Relaxed structures: Pbam Ti9Se2(010) on I4/mmm In(110)

1 cell of Ti9Se2(010) on 2 of In(110), with [001] along [1-11]; the film is strained by −2.1% and −4.3% in the plane and +3.2% along its normal. The learned potential PET-MAD placed the film on the substrate, for up to three pairs of terminations. DFT then relaxed up to 6 Å on each side of the interface, with the rest of the substrate held and the rest of the film rigid, and the same atoms of each slab alone.

The interface (10 In, 4 Se and 18 Ti atoms), relaxed in r2SCAN+rVV10:
32
Lattice="3.3226 0 0 -0.0621 6.6448 0 0 0 40.32" pbc="T T F"
In -0.03 3.321 7.272
In -0.061 6.644 7.272
In 1.647 1.656 9.608
In 1.616 4.978 9.608
In 0 0 11.943
In -0.031 3.322 11.943
In 1.618 5.021 14.1
In 3.267 2.288 14.808
In 1.599 0.248 16.314
In 3.215 4.294 17.091
Ti 3.253 0.201 18.785
Se 1.582 2.151 18.992
Ti 1.553 4.714 19.642
Ti 3.239 2.671 20.88
Ti 1.588 0.469 21.09
Ti 3.21 5.199 21.946
Ti 1.572 3.358 23.02
Ti 3.241 1.14 23.272
Ti 1.533 5.809 24.29
Se 1.577 1.716 25.162
Ti 3.221 3.691 25.392
Ti 3.253 0.364 26.626
Se 1.547 5.039 26.859
Ti 1.566 2.492 27.727
Ti 3.21 4.497 28.728
Ti 1.594 0.034 28.997
Ti 3.233 1.935 30.001
Ti 1.556 3.847 30.908
Ti 3.201 6.022 31.143
Ti 1.572 1.403 32.196
Ti 3.211 3.523 33.023
Se 1.543 5.514 33.075

The slab of I4/mmm In(110) alone (10 In atoms), relaxed in r2SCAN+rVV10:
10
Lattice="3.3226 0 0 -0.0621 6.6448 0 0 0 22.4" pbc="T T F"
In -0.03 3.321 6.526
In -0.061 6.644 6.526
In 1.647 1.656 8.861
In 1.616 4.978 8.861
In 0 0 11.196
In -0.031 3.322 11.196
In 1.646 1.667 13.582
In 1.615 4.99 13.582
In 0.002 0.007 16.012
In -0.029 3.33 16.012

The strained slab of Pbam Ti9Se2(010) alone (4 Se and 18 Ti atoms), relaxed in r2SCAN+rVV10:
22
Lattice="3.3226 0 0 -0.0621 6.6448 0 0 0 28" pbc="T T F"
Se 1.582 2.122 6.858
Ti 3.251 0.126 7.011
Ti 1.551 4.669 7.784
Ti 3.237 2.658 8.826
Ti 1.589 0.459 9.101
Ti 3.208 5.2 9.985
Ti 1.57 3.327 10.97
Ti 3.241 1.134 11.267
Ti 1.534 5.801 12.28
Se 1.578 1.708 13.152
Ti 3.222 3.683 13.382
Ti 3.253 0.357 14.617
Se 1.548 5.032 14.849
Ti 1.566 2.484 15.718
Ti 3.211 4.49 16.719
Ti 1.594 0.027 16.988
Ti 3.234 1.928 17.991
Ti 1.557 3.839 18.899
Ti 3.201 6.014 19.134
Ti 1.573 1.396 20.187
Ti 3.211 3.516 21.014
Se 1.544 5.506 21.065
